Relaxed structures from a DFT study of a Si dangling bond (backed by two Si and one O) near the interface of HfO2/SiO2 on Si(001) (model 2)

They can include metastable forms and reference structures, such as a clean host or a free molecule. Learned potentials proposed many of the starting structures, and made any amorphous part.

A reaction's end (H5Hf33O130Si122, net moment 1 μB), relaxed in HSE06:
290
Lattice="10.8885 0 0 0 10.8885 0 -0.2638 -0.329 39.0348" pbc="T T T"
H 5.989 2.229 0.154
Si 7.361 1.69 0.326
O 7.889 8.037 0.251
O 2.612 8.166 0.291
O 2.614 2.643 0.426
Si 1.552 6.969 0.625
Si 8.96 9.233 0.572
Si 8.917 3.513 0.692
Si 6.785 6.923 0.711
Si 1.539 1.473 0.786
Si 3.742 9.256 0.782
Si 3.676 3.773 0.92
Si 10.674 8.077 1.796
Si 7.921 0.006 1.946
Si 7.942 5.266 1.947
Si 10.684 2.581 1.952
Si 2.514 5.402 2.102
Si 5.273 8.073 2.084
Si 2.587 10.78 2.122
Si 5.184 2.674 2.294
Si 9.364 6.68 3.243
Si 1.117 9.39 3.313
Si 9.381 1.21 3.354
Si 1.105 3.994 3.358
Si 3.935 6.695 3.44
Si 6.597 9.518 3.366
Si 3.894 1.219 3.531
Si 6.637 4.03 3.457
Si 8.005 8.081 4.629
Si 2.49 2.644 4.745
Si 8.023 2.603 4.71
Si 10.67 5.359 4.712
Si 2.515 8.066 4.703
Si 10.704 10.746 4.726
Si 5.27 5.356 4.809
Si 5.271 10.772 4.832
Si 1.161 1.245 6.081
Si 6.66 1.271 6.102
Si 3.892 3.974 6.111
Si 9.342 3.979 6.085
Si 1.179 6.693 6.063
Si 6.652 6.749 6.071
Si 3.87 9.398 6.109
Si 9.345 9.395 6.072
Si 5.29 2.623 7.447
Si 10.709 2.611 7.432
Si 2.535 5.35 7.444
Si 7.985 5.355 7.422
Si 10.718 8.043 7.426
Si 5.26 8.053 7.444
Si 2.528 10.785 7.442
Si 7.996 10.772 7.438
Si 3.927 1.243 8.769
Si 9.356 1.253 8.79
Si 1.189 3.969 8.786
Si 6.646 3.999 8.807
Si 3.907 6.694 8.815
Si 9.359 6.686 8.782
Si 1.18 9.404 8.797
Si 6.63 9.404 8.787
Si 2.586 2.618 10.108
Si 10.7 5.317 10.136
Si 8 8.039 10.138
Si 10.678 10.741 10.133
Si 5.275 10.765 10.122
Si 8.045 2.649 10.155
Si 5.273 5.338 10.168
Si 2.554 8.067 10.177
Si 1.195 1.232 11.382
Si 6.677 1.234 11.416
Si 3.94 3.947 11.511
Si 1.153 6.675 11.482
Si 6.662 6.686 11.518
Si 3.944 9.43 11.53
Si 9.326 9.387 11.534
Si 9.398 3.996 11.584
Si 2.515 -0.063 12.784
Si -0.046 2.568 12.818
Si 5.369 2.552 12.792
Si 2.528 5.319 12.806
Si 7.961 -0.093 12.851
Si 7.978 5.343 12.95
Si 10.673 7.996 12.882
Si 5.354 8.084 12.878
Si 9.427 1.233 14.12
Si 3.904 1.295 14.111
Si 3.941 6.67 14.097
Si 1.198 9.409 14.115
Si 1.311 3.886 14.245
Si 6.66 3.861 14.266
Si 6.607 9.519 14.327
Si 9.289 6.731 14.373
Si 4.888 4.944 15.332
Si 10.48 4.965 15.39
Si 2.755 8.214 15.371
Si 10.586 10.591 15.446
Si 3.334 3.154 15.45
Si 4.825 10.578 15.541
Si 8.321 2.703 15.552
Si 8.232 8.498 15.693
O 9.355 3.909 15.919
O 3.817 9.34 15.906
O 9.47 9.516 16.009
H 0.336 0.342 16.629
O 2.054 7.49 16.645
H 5.183 5.308 16.747
O 0.412 5.357 16.719
O 8.015 1.911 16.942
O 5.03 0.436 16.983
O 3.769 2.744 17.014
O 7.532 8.335 17.181
Si 1.168 6.488 17.524
Si 4.628 1.708 17.913
O 0.003 7.361 18.21
Si 7.587 1.465 18.441
O 2.127 5.636 18.521
O 7.549 10.717 18.507
O 6.066 2.076 18.608
Si 7.567 9.106 18.612
O 3.906 7.414 19.063
O 3.578 1.485 19.156
O 8.886 8.61 19.422
O 4.149 9.947 19.379
O 8.645 2.02 19.54
O 6.322 8.534 19.509
Si 10.332 7.898 19.609
Si 3.077 6.172 19.695
Si 4.747 8.535 19.862
Si 3.635 0.309 20.23
O 4.18 5.147 20.239
O 0.569 8.762 20.307
O 10.476 3.781 20.558
O 9.956 6.583 20.551
Si 9.657 2.377 20.791
O 6.789 5.764 20.756
O 2.23 -0.143 20.946
O 2.03 6.555 20.899
O 10.743 1.131 20.978
Si 5.421 5.087 21.272
O 4.241 8.363 21.41
O 4.596 0.644 21.469
O 5.573 3.539 21.661
Hf 8.264 6.671 21.69
Hf 1.966 8.492 21.718
O 7.005 10.447 21.734
Hf 0.257 5.22 21.809
Si 1.019 0.524 21.91
O 8.796 2.416 22.171
O 9.11 8.615 22.241
Si 5.699 0.186 22.512
O 6.827 7.924 22.621
Si 7.704 9.32 22.674
O 0.682 10 22.688
O 9.217 5.413 22.79
O 5.094 5.732 22.783
O 1.672 1.562 22.912
O 0.59 7.334 22.968
O 0.022 3.694 23.054
O 2.054 5 23.11
O 6.086 1.455 23.453
O 2.934 8.163 23.519
Hf 5.433 3.502 23.599
Hf 4.937 7.697 23.621
O 5.394 9.944 23.662
Hf 9.148 3.297 23.91
Hf 10.397 8.827 24.022
Hf 1.645 3.17 24.109
O 8.113 9.988 24.09
O 3.71 2.779 24.3
O 7.229 3.947 24.254
Hf 1.987 6.532 24.456
O 8.983 7.677 24.961
Hf 6.72 0.357 25.22
O -0.092 2.381 25.195
O 3.846 6.519 25.164
O 8.306 1.823 25.255
O 0.686 5.187 25.344
O 6.173 7.483 25.264
O 0.091 10.208 25.413
O 0.683 7.788 25.6
O 5.254 4.335 25.834
O 9.127 4.444 25.893
O 5.864 1.924 26.125
O 2.084 3.302 26.129
Hf 10.006 6.297 26.108
Hf 9.851 0.798 26.28
Hf 3.962 2.707 26.4
Hf 7.207 3.56 26.375
Hf 7.554 8.522 26.41
O 5.755 10.002 26.432
O 8.257 10.451 26.533
Hf 5.209 6.253 26.739
Hf 0.27 3.665 27.015
Hf 1.239 9.372 27.14
O 3.138 8.759 27.207
O 3.391 0.941 27.255
O 6.876 5.182 27.515
O 9.016 7.514 27.46
O 9.795 2.282 27.673
O -0.149 5.498 27.847
O 6.331 7.722 27.804
O 0.135 0.021 27.86
Hf 4.537 10.084 28.122
O 3.878 6.166 28.234
O 7.292 2.751 28.28
O 3.928 3.464 28.308
O 1.171 2.681 28.524
O 0.798 7.953 28.456
O 6.521 10.072 29.056
Hf 2.959 1.856 29.166
O 2.385 9.979 29.202
Hf 9.982 7.052 29.276
Hf 2.77 7.682 29.26
O 4.669 0.796 29.416
Hf 10.582 1.327 29.435
Hf 7.224 4.439 29.501
O 8.681 0.711 29.604
Hf 6.669 1.223 29.554
O 4.521 8.562 29.613
O 8.927 5.383 29.745
Hf 6.464 8.078 29.834
Hf 4.195 4.741 29.996
O 5.991 5.982 29.97
O 8.61 8.37 30.042
O 5.714 3.152 30.246
O 1.579 1.201 30.486
O 2.782 6.002 30.508
O 2.958 3.239 30.801
O 10.574 10.442 30.77
O 10.558 2.783 31.034
O -0.106 6.364 30.987
O 1.852 8.172 31.082
Hf 1.704 10.142 31.185
Hf 8.589 10.246 31.189
O 7.909 3.739 31.346
O 7.089 1.052 31.481
Hf 9.757 4.648 31.566
O 6.837 9.115 31.631
Hf 1.448 2.671 32.015
O 5.027 4.7 32.127
O 3.452 10.295 32.067
Hf 1.613 6.459 32.236
Hf 6.212 2.833 32.303
O 0.855 4.519 32.477
O 5.417 7.373 32.614
O 4.76 1.557 32.789
O 1.244 0.701 32.924
Si 6.26 8.673 33.091
O 8.964 10.24 33.147
Si 4.298 0.09 33.243
Si 4.802 5.952 33.164
O 9.065 5.272 33.289
O 3.233 6.157 33.352
O 0.647 7.489 33.598
O 5.429 9.908 33.716
O 7.5 8.333 34.084
O 6.558 3.267 34.193
Si 1.816 0.891 34.431
O 1.676 2.583 34.395
O 3.31 0.342 34.539
O 5.654 5.712 34.504
Si 8.652 9.429 34.506
Si 9.292 5.061 34.861
O 10.256 3.744 35.031
Si 0.101 7.552 35.093
Si 6.422 4.484 35.224
O 10.006 8.833 35.176
Si 0.87 3.51 35.545
O 10.071 6.294 35.526
O 0.979 0.319 35.671
O 7.919 4.888 35.687
O 8.01 10.287 35.724
O 1.665 4.856 35.822
O 1.377 7.482 36.121
O 5.514 4.229 36.54
Si 1.939 6.121 36.812
O 0.837 2.597 36.873
O 9.685 0.947 36.978
Si 0.387 1.047 36.998
O 3.544 6.095 37.053
Si 8.511 -0.143 37.176
Si 4.727 5.131 37.621
O 7.303 0.614 37.911
O 9.066 9.554 38.146
O 1.111 5.902 38.204
O 0.931 0.436 38.38
H 9.109 3.683 38.4
O 5.79 6.069 38.394
O 4.091 4.054 38.626
H 4.092 9.548 38.616
